Relaxed point defects in MgY2Te4 (Imma)

Each is one defect in a periodic cell, named by the atoms that it adds and removes. Nearby atoms may have rearranged, and its site needn't be the most stable one. Unless it was free, the lattice is the bulk crystal's, which may come from another functional.

Y in place of one Te atom (Mg8Te31Y17, charge +4, atomic moments summing to 0.4 μB), relaxed in r2SCAN+rVV10:
56
Lattice="-8.6268 -8.6795 0 -8.6268 8.6795 0 -8.6268 0 -11.8907" pbc="T T T"
Mg -17.241 0.012 -11.855
Y -21.575 4.3 -11.878
Te -15.076 2.164 -11.785
Te -15.193 -6.56 -11.75
Te -19.359 2.161 -11.676
Te -17.225 -4.398 -8.981
Te -17.187 0.006 -9.001
Te -17.192 4.376 -8.991
Y -10.81 -2.291 -8.906
Y -15.072 -2.182 -8.922
Y -19.382 -2.1 -8.93
Te -21.61 0.001 -8.855
Te -12.873 0.018 -8.868
Y -10.755 2.172 -8.919
Te -12.898 4.276 -8.872
Y -15 6.443 -8.909
Te -12.955 -4.376 -8.849
Te -19.423 2.161 -6.172
Te -15.096 -6.568 -6.092
Te -14.983 2.164 -6.065
Mg -12.924 -4.394 -5.962
Mg -21.518 0.007 -5.959
Y -17.218 -0.003 -5.988
Y -17.221 4.312 -5.955
Te -15.023 -2.187 -5.857
Te -10.794 -2.164 -5.862
Te -10.773 2.124 -5.932
Te -15.033 6.504 -5.863
Te -10.804 6.479 -5.864
Mg -12.991 -0.08 -5.83
Mg -12.979 4.393 -5.806
Y -8.569 4.365 -5.833
Y -8.575 -0.078 -5.715
Y -10.766 -6.526 -3.141
Te -12.921 -4.319 -3.093
Te -4.286 -0.038 -3.083
Te -8.621 -4.337 -2.96
Te -17.245 -0.039 -3.018
Te -12.902 -0.025 -2.996
Y -15.079 2.156 -2.976
Y -6.442 2.162 -2.981
Te -12.895 4.356 -2.983
Te -8.602 4.358 -2.875
Te -8.607 -0.042 -2.822
Y -10.756 2.168 -2.817
Mg -17.171 -0.093 -0.265
Y -12.944 -4.307 -0.137
Mg -8.542 -4.276 -0.134
Te -10.719 -2.197 -0.106
Te -6.494 -2.191 -0.102
Y -4.332 -0.061 -0.127
Te -10.688 6.532 -0.058
Te -6.521 6.513 -0.063
Te -10.694 -6.554 -0.019
Y -12.925 -0.01 0.001
Mg -8.619 4.294 -0.002

Y in place of one Mg atom (Mg7Te32Y17, charge +1), relaxed in r2SCAN+rVV10:
56
Lattice="-8.6268 -8.6795 0 -8.6268 8.6795 0 -8.6268 0 -11.8907" pbc="T T T"
Te -15.109 -6.491 -11.796
Te -19.375 2.18 -11.786
Te -15.129 2.178 -11.785
Te -10.77 2.187 -11.795
Te -17.249 -4.354 -8.992
Te -17.251 0.011 -9.024
Te -17.252 4.344 -8.988
Te -12.946 -4.365 -8.87
Y -19.413 -2.176 -8.927
Y -15.09 -2.175 -8.93
Y -10.807 -2.185 -8.888
Te -21.568 0.013 -8.869
Te -12.935 0.012 -8.868
Te -8.627 0.005 -8.895
Te -12.933 4.315 -8.871
Y -15.071 6.496 -8.886
Te -15.059 -6.514 -6.053
Te -19.453 2.172 -6.076
Te -15.053 2.172 -6.074
Te -10.818 2.164 -6.054
Y -17.253 -4.342 -5.95
Mg -21.566 0 -5.951
Y -17.253 0.007 -6.036
Mg -12.939 -0.001 -5.951
Y -17.252 4.338 -5.951
Mg -12.93 4.339 -5.951
Mg -12.95 -4.339 -5.95
Te -15.062 -2.165 -5.852
Y -8.627 -0.003 -5.863
Te -10.817 6.513 -5.851
Te -10.824 -2.173 -5.831
Te -6.427 -2.171 -5.827
Y -10.804 -6.493 -3.017
Te -12.95 -4.318 -3.029
Te -17.254 -0.007 -3.003
Te -12.941 -0.009 -3.033
Te -4.308 -0.011 -3.032
Y -15.073 2.185 -3.016
Y -10.783 2.176 -2.978
Y -6.469 2.172 -2.978
Te -12.93 4.362 -3.032
Te -8.624 -4.34 -2.913
Te -8.63 -0.012 -2.876
Te -8.623 4.353 -2.911
Te -15.11 -2.188 -0.103
Te -10.748 -2.179 -0.117
Te -6.504 -2.179 -0.119
Te -10.767 6.49 -0.103
Y -12.941 -4.339 -0.004
Mg -8.641 -4.292 -0.006
Y -17.252 0 -0.004
Y -12.894 0 -0.006
Mg -8.625 0.001 -0.005
Y -4.357 -0.005 -0.004
Y -12.939 4.342 -0.005
Mg -8.618 4.297 -0.007

Mg in place of one Te atom (Mg9Te31Y16, charge +2), relaxed in r2SCAN+rVV10:
56
Lattice="-8.6268 -8.6795 0 -8.6268 8.6795 0 -8.6268 0 -11.8907" pbc="T T T"
Te -15.173 -6.547 -11.77
Mg -17.258 -0.006 -11.846
Te -19.372 2.166 -11.785
Te -15.131 2.169 -11.781
Te -10.717 2.132 -11.742
Te -17.263 -4.426 -8.991
Te -17.235 -0.049 -8.985
Mg -9.262 1.305 -9.012
Te -17.239 4.418 -8.995
Te -12.913 -4.363 -8.861
Y -19.435 -2.175 -8.919
Y -15.057 -2.196 -8.92
Y -10.813 -2.185 -8.92
Te -21.595 0.024 -8.865
Te -12.894 0.025 -8.869
Te -12.958 4.323 -8.861
Y -15.038 6.495 -8.914
Te -15.106 -6.562 -6.082
Te -10.768 2.116 -6.107
Te -19.447 2.166 -6.063
Te -15.046 2.167 -6.069
Y -17.248 -0.005 -5.959
Y -17.25 4.333 -5.958
Mg -12.944 -4.37 -5.939
Te -15.042 -2.186 -5.855
Te -10.817 -2.167 -5.864
Te -6.43 -2.162 -5.862
Mg -21.549 0 -5.945
Mg -12.958 -0.013 -5.937
Mg -12.942 4.331 -5.94
Y -8.612 4.351 -5.881
Te -10.822 6.492 -5.852
Y -8.619 -0.063 -5.753
Y -10.763 -6.52 -2.991
Te -12.936 -4.33 -3.036
Te -17.251 -0.027 -2.951
Te -12.931 -0.015 -3.042
Te -4.304 -0.012 -3.042
Y -15.099 2.16 -2.988
Y -10.789 2.168 -2.962
Y -6.456 2.175 -2.967
Te -12.921 4.347 -3.045
Te -8.623 -4.33 -2.939
Te -8.627 4.346 -2.902
Te -8.625 -0.028 -2.836
Mg -8.613 -4.313 -0.069
Te -15.153 -2.158 -0.078
Te -10.745 -2.19 -0.099
Te -6.512 -2.195 -0.099
Mg -17.237 -0.086 -0.123
Te -10.735 6.519 -0.086
Y -12.941 -4.343 -0.019
Y -12.929 -0.009 -0.02
Y -4.345 -0.027 -0.038
Y -12.955 4.314 -0.015
Mg -8.632 4.32 -0.008

Mg in place of one Te atom (Mg9Te31Y16, charge +4), loosely relaxed in r2SCAN+rVV10:
56
Lattice="-8.6268 -8.6795 0 -8.6268 8.6795 0 -8.6268 0 -11.8907" pbc="T T T"
Te -15.179 -6.594 -11.786
Mg -17.226 -0.004 -11.825
Te -10.641 2.082 -11.789
Te -15.047 2.153 -11.763
Te -19.353 2.151 -11.734
Te -17.277 -4.456 -8.991
Te -17.169 -0.001 -9.013
Te -17.18 4.412 -8.985
Te -13.059 -4.513 -8.869
Y -10.951 -2.486 -8.899
Y -15.101 -2.229 -8.943
Y -19.349 -2.13 -8.935
Te -21.592 -0.025 -8.859
Te -12.762 -0.032 -8.854
Mg -10.907 2.292 -8.937
Te -12.871 4.244 -8.865
Y -14.888 6.355 -8.898
Te -10.716 2.06 -6.062
Te -6.459 2.068 -6.064
Te -19.412 2.158 -6.123
Te -14.972 2.157 -6.089
Y -17.198 -0.008 -6.021
Mg -12.936 -4.426 -5.949
Y -17.187 -4.343 -5.865
Te -15.002 -2.208 -5.888
Te -10.754 -2.168 -5.899
Mg -12.958 -0.072 -5.876
Mg -21.48 -0.018 -5.941
Y -17.199 4.304 -5.94
Mg -12.912 4.342 -5.851
Te -15.009 6.498 -5.87
Te -10.783 6.467 -5.879
Y -8.541 -0.098 -5.593
Y -10.737 -6.539 -3.077
Te -12.881 -4.324 -3.079
Te -17.228 -0.059 -3.062
Te -4.262 -0.036 -3.053
Te -12.889 -0.035 -3.026
Y -15.06 2.137 -3.009
Te -12.891 4.347 -3.023
Te -8.597 -4.36 -2.942
Y -10.766 2.169 -2.889
Y -6.404 2.176 -2.949
Te -8.592 4.335 -2.89
Te -8.588 -0.034 -2.754
Mg -17.153 -0.097 -0.369
Y -12.895 -4.343 -0.124
Mg -8.553 -4.314 -0.086
Te -10.711 -2.208 -0.104
Te -6.476 -2.21 -0.108
Y -4.296 -0.076 -0.08
Y -12.912 -0.028 -0.016
Y -12.95 4.273 -0.038
Mg -8.595 4.256 -0.008
Te -10.663 6.503 -0.01
Te -6.505 6.496 -0.034

One interstitial Mg atom (Mg17Te64Y32, charge +2), relaxed in r2SCAN+rVV10:
113
Lattice="8.6268 8.6795 -11.8907 8.6268 8.6795 11.8907 8.6268 -8.6795 -11.8907" pbc="T T T"
Te 15.053 2.171 -17.954
Mg 12.933 0.012 -17.827
Y 17.246 0.007 -17.828
Mg 12.934 4.331 -17.826
Y 17.247 4.334 -17.826
Te 15.049 -2.181 -17.729
Te 12.938 -0.017 -14.924
Y 15.092 2.172 -14.862
Y 19.397 2.17 -14.874
Te 12.938 4.362 -14.922
Te 21.572 4.359 -14.949
Y 10.776 -6.509 -14.846
Te 17.258 4.361 -14.803
Te 10.742 -2.167 -11.995
Mg 8.68 -0.041 -11.958
Mg 8.675 4.384 -11.955
Y 21.532 4.378 -11.962
Te 10.74 6.508 -11.993
Te 15.133 6.507 -11.995
Te 19.364 6.511 -11.998
Mg 8.633 -8.668 -11.901
Mg 8.633 -4.348 -11.901
Y 12.94 -4.334 -11.882
Y 12.945 0.012 -11.898
Mg 17.243 0.007 -11.891
Y 12.944 4.332 -11.897
Mg 17.244 4.335 -11.891
Y 12.938 8.676 -11.878
Mg 17.245 8.681 -11.873
Te 10.751 -6.507 -11.765
Te 10.72 2.171 -11.792
Te 15.138 2.172 -11.777
Te 19.388 2.171 -11.782
Te 8.649 -4.338 -8.981
Te 17.268 0.036 -8.977
Te 8.584 0.067 -8.982
Te 8.583 4.274 -8.981
Te 17.268 4.304 -8.977
Te 8.648 8.678 -8.981
Te 17.255 8.677 -8.979
Te 12.939 -4.337 -8.86
Y 6.47 -2.216 -8.918
Y 10.809 -2.163 -8.92
Y 15.096 -2.139 -8.919
Te 12.924 0.037 -8.86
Mg 6.47 2.165 -8.919
Te 12.925 4.304 -8.859
Y 10.808 6.503 -8.918
Y 15.097 6.481 -8.918
Y 19.385 6.502 -8.919
Y 23.723 6.558 -8.92
Te 12.938 8.678 -8.857
Te 21.544 8.678 -8.857
Te 10.805 2.172 -6.055
Te 15.055 2.171 -6.06
Te 10.823 10.849 -6.064
Te 15.062 10.848 -6.097
Te 19.442 10.851 -6.072
Te 6.426 2.169 -6.013
Mg 12.949 8.679 -5.963
Y 17.256 8.675 -5.958
Y 8.663 -0.036 -5.877
Mg 12.95 0.008 -5.946
Y 17.248 0.011 -5.939
Mg 12.95 4.336 -5.945
Y 17.249 4.331 -5.939
Y 8.66 4.378 -5.876
Mg 21.517 4.382 -5.884
Te 6.423 -2.156 -5.837
Te 10.83 -2.17 -5.842
Te 15.059 -2.165 -5.842
Te 10.828 6.513 -5.839
Te 15.061 6.507 -5.841
Te 19.453 6.508 -5.843
Te 12.945 8.66 -3.057
Te 4.325 -0.014 -3.012
Te 12.936 -0.018 -3.034
Y 10.796 2.173 -2.963
Y 15.101 2.172 -2.975
Te 4.327 4.353 -3.015
Te 12.936 4.363 -3.033
Y 15.099 10.848 -3.05
Y 19.416 10.852 -2.991
Te 8.623 -0.018 -2.889
Y 6.468 2.169 -2.897
Te 8.62 4.361 -2.888
Te 17.256 4.362 -2.914
Te 8.628 8.66 -2.913
Te 17.242 8.667 -2.934
Te 17.239 13.033 -2.932
Te 6.506 6.514 -0.105
Te 10.736 6.508 -0.106
Te 15.144 6.523 -0.108
Y 12.905 8.643 -0.069
Te 15.144 15.178 -0.11
Y 12.946 0.008 -0.01
Mg 8.616 4.341 0.019
Y 12.947 4.335 -0.009
Te 10.743 2.172 0.118
Te 15.141 2.172 0.116
Te 15.139 10.85 0.066
Te 6.505 2.171 0.15
Te 8.627 4.342 2.913
Te 12.919 4.343 3.036
Y 10.757 6.516 2.972
Te 12.983 8.746 3.036
Te 12.983 12.953 3.034
Te 10.846 10.849 5.846
Mg 4.323 4.339 5.925
Y 8.626 4.345 5.935
Te 10.824 6.513 6.048
Mg 12.887 8.636 6.013
Te 8.627 8.661 8.977

One Mg vacancy (Mg15Te64Y32, charge -2), relaxed in r2SCAN+rVV10:
111
Lattice="8.6268 8.6795 -11.8907 8.6268 8.6795 11.8907 8.6268 -8.6795 -11.8907" pbc="T T T"
Y 15.141 -2.121 -20.844
Te 17.253 0.02 -20.806
Te 15.05 2.175 -17.93
Mg 12.95 -0.009 -17.843
Y 17.253 4.329 -17.829
Te 15.046 -2.187 -17.732
Te 12.932 -0.018 -14.927
Y 10.782 2.178 -14.857
Y 15.099 2.163 -14.852
Te 12.945 4.348 -14.926
Te 21.56 4.348 -14.926
Te 17.253 4.357 -14.796
Te 10.733 -2.169 -11.996
Te 10.774 6.475 -12.001
Te 15.135 6.524 -11.99
Te 19.371 6.524 -11.99
Mg 8.626 -0.002 -11.89
Y 12.933 -0.001 -11.89
Mg 8.624 4.435 -11.884
Y 12.928 4.359 -11.87
Mg 17.253 4.357 -11.881
Y 21.577 4.36 -11.87
Mg 17.253 8.678 -11.89
Y 21.656 8.678 -11.891
Te 10.774 -6.477 -11.781
Te 10.732 2.166 -11.784
Te 15.137 2.167 -11.774
Te 19.369 2.166 -11.774
Te 8.626 -4.361 -8.961
Te 8.626 0.008 -8.974
Te 17.253 0.016 -8.992
Te 8.626 4.323 -8.969
Te 17.253 4.334 -8.975
Y 10.737 6.558 -8.954
Te 17.252 8.701 -8.971
Y 10.783 -2.181 -8.922
Y 15.099 -2.166 -8.927
Te 12.932 0.016 -8.854
Y 15.086 6.516 -8.917
Y 19.42 6.517 -8.917
Te 12.945 8.705 -8.853
Te 21.56 8.705 -8.852
Te 12.926 4.349 -8.84
Te 6.434 2.16 -6.057
Te 10.818 2.16 -6.057
Te 15.058 10.847 -6.051
Te 19.448 10.848 -6.05
Te 15.045 2.186 -6.049
Y 8.626 8.658 -5.96
Mg 12.929 8.671 -5.953
Te 10.829 10.855 -6.039
Mg 4.313 -4.341 -5.945
Y 8.626 0.002 -5.941
Mg 12.95 0.008 -5.937
Y 17.253 0.02 -5.93
Mg 4.313 4.339 -5.945
Y 8.626 4.344 -5.949
Mg 12.939 4.339 -5.945
Y 17.253 4.334 -5.94
Y 17.253 8.676 -5.949
Te 6.431 -2.17 -5.839
Te 10.821 -2.17 -5.839
Te 15.05 -2.177 -5.85
Te 10.834 6.492 -5.841
Te 15.061 6.518 -5.833
Te 19.445 6.519 -5.833
Te 4.318 -0.027 -3.038
Te 12.934 -0.026 -3.038
Y 6.46 2.161 -2.974
Y 10.793 2.162 -2.974
Te 4.301 4.328 -3.049
Te 12.953 4.329 -3.049
Te 12.946 8.66 -3.036
Y 10.78 10.842 -2.961
Y 15.096 10.858 -2.967
Te 8.627 -0.022 -2.919
Y 15.142 2.121 -2.937
Te 8.626 4.343 -2.915
Te 17.253 4.356 -2.921
Te 8.626 8.661 -2.898
Te 17.252 8.668 -2.916
Te 17.252 13.039 -2.927
Te 6.511 6.511 -0.115
Te 10.741 6.509 -0.114
Te 15.146 6.511 -0.105
Te 15.105 15.154 -0.11
Y 4.222 -0.002 0
Mg 17.253 4.241 -0.003
Y 4.302 4.318 -0.019
Mg 8.626 4.318 -0.008
Y 12.95 4.318 -0.019
Mg 8.626 8.678 0
Y 12.945 8.677 0
Te 6.508 2.151 0.101
Te 10.744 2.151 0.1
Te 15.105 2.203 0.111
Te 15.146 10.846 0.107
Te 8.626 4.32 2.907
Te 4.319 4.329 3.037
Te 12.933 4.328 3.038
Y 10.78 6.513 2.964
Y 15.096 6.498 2.968
Te 12.946 8.695 3.037
Te 12.952 13.03 3.051
Te 10.834 10.866 5.842
Mg 4.313 4.339 5.946
Y 8.626 4.349 5.94
Te 10.829 6.503 6.042
Mg 12.93 8.687 5.953
Te 8.627 8.658 8.916
Y 10.738 10.8 8.953

Mg in place of one Y atom (Mg17Te64Y31, charge -1), relaxed in r2SCAN+rVV10:
112
Lattice="8.6268 8.6795 -11.8907 8.6268 8.6795 11.8907 8.6268 -8.6795 -11.8907" pbc="T T T"
Y 15.116 -2.135 -20.781
Te 17.251 0.025 -20.812
Te 15.075 2.136 -17.952
Mg 12.991 -0.001 -17.835
Mg 17.239 -0.01 -17.833
Mg 12.979 4.304 -17.83
Y 17.252 4.281 -17.841
Mg 21.522 4.302 -17.83
Te 15.076 -2.137 -17.72
Te 12.934 -4.326 -14.92
Te 12.926 -0.023 -14.913
Y 15.116 2.135 -14.891
Y 10.788 2.172 -14.862
Te 12.942 4.347 -14.917
Te 21.564 4.349 -14.915
Te 17.252 4.345 -14.81
Te 10.741 -2.169 -11.998
Te 10.741 6.509 -11.993
Te 15.141 6.509 -12.004
Te 19.365 6.508 -12.003
Y 12.938 -4.339 -11.891
Mg 8.625 0.001 -11.89
Y 12.943 0.006 -11.891
Mg 17.252 0.006 -11.944
Mg 8.626 4.35 -11.88
Y 12.939 4.34 -11.891
Mg 17.252 4.33 -11.903
Y 12.934 8.672 -11.892
Y 21.57 8.672 -11.89
Te 10.743 -6.508 -11.786
Te 10.738 2.17 -11.779
Te 15.135 2.17 -11.788
Te 19.368 2.171 -11.788
Mg 8.625 8.673 -11.836
Te 8.624 -4.354 -8.987
Te 8.625 0.017 -8.979
Te 17.252 0.019 -8.985
Te 8.625 4.335 -8.973
Te 17.252 4.321 -8.985
Te 17.252 8.693 -8.98
Y 6.468 -2.172 -8.913
Y 10.781 -2.173 -8.913
Y 15.095 -2.166 -8.916
Te 12.937 0.019 -8.856
Te 12.931 4.333 -8.866
Y 10.761 6.546 -8.889
Y 15.089 6.507 -8.92
Y 19.414 6.507 -8.919
Te 12.951 8.704 -8.87
Te 21.553 8.701 -8.868
Te 6.435 2.171 -6.054
Te 10.814 2.17 -6.053
Te 15.048 2.174 -6.056
Te 10.801 10.818 -6.061
Te 15.056 10.845 -6.05
Y 17.251 4.341 -5.953
Mg 4.351 4.373 -5.952
Mg 12.897 4.375 -5.951
Te 19.448 10.846 -6.05
Mg 4.325 0 -5.946
Y 8.624 -0.001 -5.945
Mg 12.924 -0.001 -5.945
Y 8.626 4.396 -5.942
Mg 12.878 8.684 -5.946
Y 17.251 8.679 -5.945
Y 17.252 13.017 -5.939
Te 6.435 -2.172 -5.838
Te 10.814 -2.171 -5.837
Te 15.047 -2.176 -5.835
Te 10.801 6.542 -5.828
Te 15.056 6.512 -5.841
Te 19.449 6.513 -5.84
Te 4.311 -0.019 -3.036
Te 12.938 -0.021 -3.034
Y 6.468 2.173 -2.979
Y 10.781 2.171 -2.978
Y 15.095 2.165 -2.975
Te 12.941 4.352 -3.028
Te 8.627 8.656 -2.967
Te 12.952 8.657 -3.023
Y 10.763 10.815 -3.001
Y 15.091 10.852 -2.971
Te 8.625 -0.017 -2.912
Te 8.625 4.353 -2.905
Te 17.25 4.355 -2.914
Te 17.253 8.665 -2.91
Te 17.253 13.038 -2.906
Te 6.507 6.508 -0.107
Te 10.743 6.508 -0.107
Te 15.135 6.512 -0.107
Te 15.135 15.189 -0.102
Mg 8.626 -0.001 -0.001
Mg 8.626 4.34 0
Y 12.939 4.34 0
Mg 17.252 4.34 -0.002
Y 12.933 8.688 -0.001
Y 12.939 13.019 0
Te 6.509 2.169 0.106
Te 10.743 2.168 0.106
Te 15.134 2.172 0.107
Te 15.141 10.851 0.113
Te 8.625 4.325 2.913
Te 4.315 4.327 3.028
Te 12.934 4.326 3.028
Y 10.781 6.514 2.975
Te 12.938 8.7 3.034
Te 12.941 13.011 3.025
Te 10.828 10.854 5.834
Y 8.624 8.678 5.946
Te 10.829 6.504 6.056
Y 10.781 10.845 8.914
Te 8.625 8.66 8.985
